Relaxed structures: amorphous In37Sn26Zn19Al18 oxide

A learned potential made each cell by melting and quenching, and DFT then relaxed it at 0 K.

A cell of the glass, with its volume free (Al7In15O61Sn10Zn8), relaxed in r2SCAN+rVV10:
101
Lattice="10.7033 0 0 0 10.7033 0 0 0 10.7033" pbc="T T T"
O 7.04 7.114 0.302
O 8.692 1.914 0.454
O 0.05 5.011 0.555
O 4.152 8.033 0.613
Al 9.949 3.356 0.659
O 2.995 3.758 0.85
Sn 0.133 9.021 0.835
In 8.813 6.216 1.048
O 3.586 0.199 1.068
O 5.47 2.141 1.15
O 6.155 9.644 1.297
In 1.956 1.506 1.452
In 1.823 5.61 1.475
Sn 5.415 6.628 1.518
O 8.716 4.223 1.624
Al 4.453 9.501 1.56
O 9.108 9.64 1.804
O 0.191 2.505 1.962
O 6.108 4.861 2.073
O 1.058 7.669 2.204
O 0.963 10.476 2.188
In 4.469 3.572 2.368
O 3.678 5.961 2.523
In 9.642 0.767 2.616
Zn 7.436 8.939 2.605
O 8.905 6.982 3.023
O 3.871 9.263 3.188
In 7.654 3.992 3.309
O 6.011 7.569 3.273
O 2.745 2.452 3.364
O 8.068 1.781 3.539
O 1.466 5.2 3.574
Zn 0.004 6.536 3.606
In 1.828 9.164 3.694
O 5.739 2.882 3.835
In 0.717 3.305 4.023
O 6.789 10.137 4.068
Al 2.978 6.036 4.165
Al 6.465 1.229 4.268
Al 5.125 9.565 4.411
O 9.519 4.081 4.479
O 10.602 1.407 4.606
Zn 9.089 8.223 4.606
O 10.575 9.42 4.606
O 4.784 0.614 4.713
O 2.307 7.454 4.942
O 7.191 5.031 5.143
Sn 3.234 1.75 5.245
O 4.154 5.259 5.189
In 5.959 6.707 5.331
O 2.239 0.007 5.357
O 10.404 6.863 5.525
In 8.952 2.214 5.649
Zn 5.789 3.757 5.612
O 4.787 8.419 5.729
O 6.948 2.027 5.88
O 1.808 3.153 5.906
O 7.762 7.799 5.92
Sn 0.343 10.694 6.096
In 9.029 5.517 6.187
O 4.432 2.661 6.621
O 9.16 0.305 6.817
In 1.355 7.33 6.82
O 9.774 3.573 7.021
O 6.051 10.327 7.044
Zn 3.884 4.66 7.087
In 7.857 9.284 7.331
O 5.583 5.592 7.365
O 0.896 9.29 7.505
Sn 4.657 9.017 7.637
O 0.861 1.264 7.728
In 5.979 1.585 7.688
Sn 0.949 3.406 7.838
O 0.631 5.602 7.81
O 8.366 5.954 8.143
O 3.246 7.69 8.19
O 2.734 4.041 8.471
O 7.736 2.363 8.609
O 3.662 10.539 8.575
Zn 8.788 4.091 8.708
O 6.166 8.153 8.675
Sn 1.656 10.518 9.043
Sn 6.524 6.13 9.087
In 9.284 0.986 9.205
O 8.413 9.787 9.211
O 4.928 3.086 9.468
O 10.391 3.077 9.544
Zn 0.335 6.144 9.614
O 6.095 0.694 9.685
O 2.297 1.562 10.038
Al 3.615 4.428 9.971
Al 3.066 7.59 9.978
O 7.432 4.555 10.101
O 4.836 5.736 10.242
O 2.324 6.035 10.215
O 0.08 0.009 10.297
Sn 4.294 1.278 10.255
O 1.835 8.852 10.26
Zn 6.959 9.349 10.33
Sn 6.882 2.673 10.545
O 9.99 7.497 10.546

A cell of the glass, with its volume free (Al7In15O62Sn11Zn7), relaxed in r2SCAN+rVV10:
102
Lattice="10.8629 0 0 0 10.8629 0 0 0 10.8629" pbc="T T T"
O 10.008 3.539 0.052
O 6.458 4.341 0.152
O 10.352 0.608 0.291
Al 1.263 1.103 0.293
O 2.307 2.634 0.74
Zn 6.566 9.394 0.734
O 4.111 6.32 0.806
O 7.571 1.917 0.892
Al 9.662 9.965 0.917
In 6.296 6.215 1.054
O 8.573 6.545 1.124
Sn 5.724 2.616 1.211
Sn 2.788 4.776 1.234
In 9.648 4.791 1.605
O 0.842 5.294 1.701
O 8.158 9.554 1.716
O 2.925 8.768 1.807
O 5.666 8.017 1.973
O 10.695 8.914 1.954
O 1.458 0.605 2.059
O 4.67 1.007 2.102
O 4.306 3.738 2.161
Al 3.934 7.43 2.391
Zn 2.953 1.936 2.495
Zn 8.375 2.008 2.619
Zn 9.087 7.836 2.586
Sn 1.462 9.581 2.867
O 2.91 6.017 2.963
O 6.559 2.522 3.224
O 9.714 3.373 3.184
O 9.432 0.617 3.324
O 6.438 5.703 3.27
O 9.821 6.021 3.529
Sn 1.004 6.193 3.531
Sn 5.44 0.925 3.923
In 0.264 1.647 3.954
In 6.317 7.702 4.032
O 4.249 7.982 4.105
O 2.195 2.394 4.292
O 1.291 7.996 4.29
In 5.64 4.182 4.44
O 8.288 8.143 4.351
O 6.359 10.096 4.382
O 0.975 10.594 4.469
In 8.535 10.23 4.644
O 3.824 0.078 4.894
Sn 9.54 4.475 4.955
O 0.872 4.841 5.013
O 4.949 2.348 5.315
O 3.908 4.995 5.377
O 7.617 3.757 5.509
O 10.028 2.614 5.727
In 3.636 7.054 5.836
Sn 3.141 1.653 5.994
Al 2.299 4.675 6.096
O 9.853 9.399 6.132
In 4.889 9.637 6.103
Zn 8.984 7.654 6.167
In 1.08 9.453 6.182
O 7.836 0.431 6.292
O 5.731 7.606 6.272
O 9.183 5.812 6.4
O 3.004 8.889 6.702
O 1.519 0.754 6.824
Sn 8.048 2.285 6.872
O 2.395 3.229 7.078
O 2.233 6.127 7.097
In 0.357 2.488 7.508
O 5.917 9.811 7.844
O 6.239 2.236 7.885
O 8.266 8.224 7.937
O 10.678 4.385 7.977
In 8.999 10.193 8.041
O 3.7 0.875 8.133
O 9.544 1.402 8.136
Al 9.031 5.242 8.103
O 7.072 5.781 8.282
Sn 6.349 7.743 8.301
O 0.582 9.832 8.275
O 8.25 3.62 8.545
Al 1.918 0.208 8.58
O 4.37 4.485 8.696
Sn 6.263 4.044 8.981
In 3.092 6.219 8.996
O 4.504 7.692 9.032
Sn 5.678 0.542 9.056
O 1.306 1.791 9.335
In 3.145 2.882 9.377
O 7.659 0.255 9.518
O 9.662 6.204 9.469
Zn 0.509 8.522 9.661
Zn 0.222 4.745 9.826
O 2.141 4.717 10.117
O 1.987 7.573 10.134
In 8.938 1.909 10.161
O 5.05 2.212 10.198
Al 8.717 7.374 10.339
O 6.97 7.687 10.315
O 9.615 8.899 10.323
O 2.186 10.591 10.309
In 3.496 8.956 10.59
O 5.162 10.18 10.596

A cell of the glass, with its volume free (Al7In15O61Sn10Zn8), relaxed in r2SCAN+rVV10:
101
Lattice="10.7083 0 0 0 10.7083 0 0 0 10.7083" pbc="T T T"
O 4.389 4.8 0.084
Sn 6.667 8.872 0.084
O 6.907 4.744 0.152
O 9.63 4.927 0.409
O 0.987 1.286 0.607
Al 3.322 9.576 0.636
In 9.688 0.481 0.84
In 5.266 1.061 0.839
O 1.345 4.591 0.999
O 10.374 9.039 0.982
In 3.058 3.57 1.095
In 8.212 3.467 1.172
O 4.985 9.722 1.288
O 7.813 10.155 1.278
O 4.143 7.065 1.738
O 6.805 7.714 1.729
In 5.707 5.607 1.782
O 3.584 1.758 1.918
O 6.584 2.116 1.931
O 1.459 7.056 1.861
O 2.22 9.853 2.02
Sn 0.095 5.589 2.165
Al 0.916 8.666 2.188
O 9.113 6.668 2.513
In 8.638 8.73 2.631
Sn 1.705 1.06 2.661
O 3.871 4.795 2.822
O 10.359 0.781 2.855
O 7.29 4.302 2.862
Al 2.86 6.388 2.865
In 5.235 8.278 3.119
O 1.63 2.947 3.303
Al 6.57 2.778 3.526
O 9.921 4.445 3.641
O 10.673 8.608 3.662
O 6.239 6.449 3.797
O 1.544 5.513 3.862
O 3.217 7.787 4.008
Sn 8.242 5.68 4.064
Zn 3.392 3.334 4.214
O 8.178 9.779 4.431
O 2.492 0.666 4.556
O 5.282 3.288 4.623
Al 0.767 3.917 4.582
In 9.368 0.951 4.736
O 7.584 2.025 4.705
O 5.311 9.605 4.706
Zn 5.368 5.282 5.111
In 3.3 9.612 5.312
O 8.789 7.102 5.405
Zn 2.408 6.62 5.545
O 10.507 2.672 5.556
Sn 10.529 8.376 5.667
O 2.21 3.684 5.797
O 7.319 4.968 5.759
O 0.063 10.486 5.753
Sn 6.891 9.864 5.986
Zn 1.457 1.462 6.153
O 0.567 6.421 6.197
O 4.251 6.364 6.158
O 1.847 8.549 6.316
In 6.48 2.755 6.412
O 5.67 0.714 6.743
Al 7.752 6.427 6.814
O 8.227 0.336 6.939
O 6.732 8.002 6.859
Zn 9.832 3.146 7.39
O 4.79 3.604 7.469
O 9.782 8.577 7.533
O 4.137 9.113 7.602
Zn 10.089 10.643 7.604
O 2.865 1.014 7.671
In 2.773 4.173 7.763
Al 0.03 6.091 7.807
Sn 5.064 7.217 7.845
O 7.906 2.994 7.949
O 9.033 5.829 7.894
O 0.255 1.674 8.071
O 0.581 4.451 8.17
O 6.529 5.805 8.181
Sn 4.62 0.314 8.403
In 2.213 8.299 8.404
O 3.26 6.272 8.524
In 7.741 1.145 8.973
O 1.019 9.92 9.044
O 0.523 7.059 9.205
In 5.659 4.059 9.267
Sn 1.693 1.154 9.397
O 6.306 10.252 9.353
O 5.651 1.943 9.637
Sn 10.115 8.696 9.618
O 9.235 10.491 9.554
O 2.409 3.079 9.652
In 8.207 5.893 9.777
O 5.425 7.594 9.831
Zn 0.529 4.15 10.065
O 8.326 7.886 10.067
O 3.504 0.248 10.183
O 2.729 8.298 10.404
Zn 3.684 6.646 10.519
O 8.836 2.119 10.576

A cell of the glass, with its volume free (Al8In14O60Sn10Zn7), relaxed in r2SCAN+rVV10:
99
Lattice="10.6668 0 0 0 10.6668 0 0 0 10.6668" pbc="T T T"
Zn 5.669 3.665 0.239
O 6.349 8.368 0.193
In 0.073 5.099 0.308
Sn 2.915 6.103 0.451
O 4.101 9.885 0.517
O 1.679 1.104 0.646
O 6.975 0.344 0.695
Sn 0.123 10.293 0.778
Zn 5.783 6.678 1.07
O 9.079 8.926 1.087
O 4.755 2.104 1.214
O 10.247 3.223 1.183
O 9.201 6.168 1.322
O 1.166 8.773 1.527
O 6.034 4.875 1.78
Sn 7.1 9.231 1.844
O 1.455 5.837 1.863
O 4.002 6.789 2.004
In 3.194 9.059 2.225
Sn 6.338 1.341 2.312
In 2.787 2.112 2.258
O 10.062 0.594 2.504
In 10.354 7.608 2.472
In 7.906 5.135 2.747
O 7.595 2.816 2.809
O 7.17 7.353 2.751
O 5.262 9.269 2.926
Sn 9.916 2.57 3.055
Zn 4.554 5.183 3.084
O 2.834 0.238 3.165
O 7.583 10.521 3.246
O 1.236 2.698 3.59
O 3.763 3.506 3.59
Zn 2.107 6.19 3.662
O 9.567 4.405 3.808
O 2.429 8.101 3.975
O 5.389 1.308 4.066
O 10.142 9.129 4.075
Al 9.166 10.576 4.054
O 0.198 6.742 4.318
In 5.833 7.902 4.383
O 6.871 5.053 4.612
In 5.915 3.202 4.665
O 4.564 6.291 4.709
O 9.38 1.55 4.769
In 3.86 0.055 4.905
Sn 2.262 3.066 5.295
O 2.195 5.096 5.283
Sn 0.963 8.5 5.319
In 10.373 5.213 5.615
O 8.115 10.366 5.846
O 5.192 9.389 5.942
O 7.22 7.569 5.983
O 2.634 1.311 6.124
Al 8.371 1.409 6.211
O 4.367 3.375 6.16
Al 7.166 5.811 6.172
O 2.62 9.396 6.239
O 6.985 2.478 6.286
O 0.462 3.402 6.356
Sn 3.961 5.37 6.399
O 8.636 5.145 6.839
O 0.12 9.698 6.81
O 0.508 7.073 6.882
Sn 7.004 9.331 7.135
Al 4.017 8.751 7.221
O 5.851 5.36 7.292
O 3.474 7.07 7.309
O 9.154 1.737 7.73
In 1.78 0.063 7.842
In 5.579 2.287 7.794
Al 10.583 2.731 7.869
O 2.701 4.555 7.862
Zn 1.824 6.291 8.1
O 6.513 0.392 8.201
O 5.595 8.373 8.281
Sn 10.275 8.361 8.259
O 8.398 9.037 8.632
O 3.616 9.856 8.592
O 1.209 1.908 8.718
In 8.23 4.62 8.817
Zn 5.35 6.351 8.899
O 3.98 2.183 9.073
O 9.615 6.621 9.132
Al 2.981 3.61 9.305
O 10.108 3.775 9.251
O 6.916 2.992 9.446
In 7.994 1.031 9.544
O 0.661 9.528 9.489
Al 4.727 8.957 9.834
O 6.968 5.847 9.938
O 1.386 6.393 9.92
O 4.101 7.319 10.058
O 4.138 4.712 10.205
In 8.238 7.499 10.334
Zn 3.667 0.87 10.428
O 9.85 1.05 10.384
Al 0.517 2.332 10.491
O 1.817 3.635 10.623

A cell of the glass, with its volume free (Al7In15O63Sn11Zn8), relaxed in r2SCAN+rVV10:
104
Lattice="10.9874 0 0 0 10.9874 0 0 0 10.9874" pbc="T T T"
O 8.342 1.152 0.048
O 2.723 2.914 0.098
Zn 3.711 4.671 0.136
Sn 3.833 1.141 0.256
O 9.938 9.995 0.342
O 3.667 7.851 0.415
In 9.609 2.778 0.655
O 6.466 6.939 0.699
Al 10.206 8.26 0.677
Zn 0.717 10.737 0.69
Zn 8.024 10.443 0.865
O 7.804 3.685 1.073
O 5.439 1.894 1.216
Al 2.081 7.784 1.198
Sn 5.493 8.64 1.207
O 4.388 10.388 1.184
O 0.056 4.113 1.371
Sn 1.595 2.8 1.691
O 0.133 1.364 1.769
In 6.398 5.138 1.835
O 4.311 4.892 1.917
O 2.888 1.243 2.099
O 1.618 9.374 2.065
O 7.075 9.531 2.249
O 1.68 6.515 2.34
O 10.176 7.796 2.385
In 10.614 5.763 2.623
O 4.273 8.549 2.829
Sn 3.162 10.357 2.93
O 8.519 5.24 3.126
Zn 2.903 5.251 3.129
In 5.544 1.726 3.261
Al 10.896 0.909 3.515
O 1.925 3.536 3.488
O 6.126 6.647 3.514
O 9.951 10.455 3.512
O 7.53 1.195 3.588
O 6.23 3.713 3.727
In 0.352 8.9 3.839
In 7.955 10.117 3.997
O 1.485 0.266 4.114
O 10.297 2.498 4.075
O 4.508 0.142 4.162
In 8.26 3.128 4.158
Sn 4.471 7.458 4.44
O 0.103 5.302 4.6
Al 0.597 3.64 4.677
Sn 7.739 6.29 4.668
O 2.646 8.566 4.731
O 3.681 5.681 4.873
O 8.399 8.111 4.968
Zn 2.449 1.474 5.318
In 5.201 4.321 5.45
O 4.173 2.495 5.564
O 8.701 4.779 5.733
O 5.375 8.565 5.816
O 10.984 8.62 5.842
Zn 4.655 10.334 5.934
O 1.194 2.77 6.029
O 8.255 10.502 6.031
O 6.331 6.039 6.13
O 7.356 2.568 6.157
Zn 10.53 5.711 6.527
In 1.892 7.768 6.463
Sn 9.059 8.777 6.817
O 3.139 0.32 6.949
Al 7.667 0.943 6.893
O 5.805 0.563 6.977
O 1.407 5.889 6.97
Al 5.735 7.367 7.215
O 9.398 1.67 7.425
Sn 8.666 3.577 7.384
O 3.917 7.003 7.375
Sn 4.365 1.97 7.556
O 4.981 4.019 7.63
O 9.583 7.017 7.636
In 2.904 4.889 7.843
O 10.437 4.225 7.906
O 7.03 8.535 7.868
In 0.608 2.47 8.029
O 0.547 0.354 8.18
O 2.69 2.838 8.298
O 1.613 8.517 8.429
O 9.624 9.491 8.628
Sn 2.239 10.434 8.58
O 7.643 0.546 8.659
O 5.997 6.451 8.816
O 4.079 9.53 8.841
In 6.008 10.3 8.831
O 7.492 3.811 8.931
Al 5.988 4.726 8.935
Zn 10.748 7.753 9.112
Sn 9.609 0.425 9.223
In 3.413 7.573 9.38
O 4.963 1.304 9.494
O 2.844 5.637 9.746
In 7.478 7.528 9.851
O 10.609 2.039 9.966
O 2.214 0.103 10.482
O 5.471 4.167 10.472
O 9.333 7.246 10.555
O 6.659 9.4 10.613
In 6.719 2.478 10.661
O 0.823 7.95 10.967

A cell of the glass, with its volume free (Al7In15O61Sn10Zn8), relaxed in r2SCAN+rVV10:
101
Lattice="10.7639 0 0 0 10.7639 0 0 0 10.7639" pbc="T T T"
O 4.826 1.544 0.065
O 9.178 3.028 0.117
O 6.599 4.337 0.074
O 10.715 8.256 0.448
O 5.362 7.202 0.511
O 2.236 0.75 0.59
O 3.598 4.531 0.676
Zn 6.375 0.554 0.872
In 0.577 10.307 1.02
In 3.126 2.556 1.108
In 0.009 4.517 1.196
In 1.898 7.577 1.186
O 8.881 5.529 1.329
Sn 7.894 3.73 1.54
In 8.788 7.642 1.609
O 4.523 10.285 1.688
O 7.122 9.734 1.798
Zn 4.498 5.692 1.883
Sn 5.487 8.503 2.117
O 1.27 3.069 2.196
O 7.16 1.842 2.254
O 0.835 6.123 2.336
O 10.12 0.639 2.354
O 3.629 7.419 2.37
O 1.63 9.268 2.529
O 7.037 7.3 2.724
O 9.557 3.323 2.89
O 4.195 2.298 2.975
Al 0.151 1.998 3.142
O 6.841 4.371 3.133
O 9.392 8.75 3.235
In 8.348 10.682 3.157
In 3.923 0.148 3.697
O 1.828 0.987 3.764
O 5.171 6.022 3.794
Sn 6.051 2.646 3.888
O 2.863 4.879 3.884
Zn 2.585 2.972 3.956
Al 1.329 5.695 3.964
Al 6.952 6.091 4
In 0.446 8.802 4.079
O 4.972 9.008 4.094
Zn 3.621 7.614 4.329
O 8.602 5.697 4.642
O 5.701 0.861 4.711
Sn 9.3 3.816 4.88
Al 4.233 5.114 4.912
O 1.636 7.256 4.86
O 10.583 2.053 4.965
O 0.415 4.641 4.97
O 7.708 2.597 5.156
O 8.068 10.238 5.187
Zn 6.51 9.01 5.316
O 5.112 3.719 5.399
O 6.827 7.068 5.665
Sn 1.421 0.804 5.755
O 0.116 9.939 5.792
O 3.173 10.512 5.83
O 2.484 2.676 5.888
O 3.841 6.391 6.056
In 6.979 1.122 6.504
Al 9.25 9.938 6.516
In 8.805 6.557 6.625
Zn 4.103 2.959 6.92
In 0.741 3.495 6.935
O 9.483 4.413 6.885
Zn 5.416 6.935 6.962
In 1.994 6.983 7.076
O 6.043 9.787 7.084
O 8.793 0.552 7.485
O 10.761 7.193 7.499
O 8.608 8.597 7.48
O 1.117 1.33 7.585
Sn 4.184 10.394 7.625
O 5.219 1.508 7.65
O 1.963 4.969 7.711
O 3.414 8.417 7.814
O 4.477 4.108 8.506
O 7.685 2.779 8.611
O 10.412 2.78 8.682
O 8.255 5.956 8.651
O 5.823 7.241 8.736
O 3.021 0.351 9.049
Sn 9.142 4.238 9.024
In 7.114 9.202 8.982
Al 1.52 1.281 9.334
Sn 9.104 1.344 9.336
In 9.992 7.312 9.443
In 5.792 2.827 9.492
Sn 2.82 4.657 9.509
Sn 4.149 7.905 9.705
O 5.099 9.759 9.663
O 0.023 0.405 9.941
O 2.036 2.904 9.938
O 2.6 6.593 9.912
O 7.609 0.25 10.046
O 10.7 5.32 9.978
Zn 6.853 6.229 10.186
O 8.119 7.899 10.374
O 2.853 9.025 10.745
Al 3.735 10.65 10.737
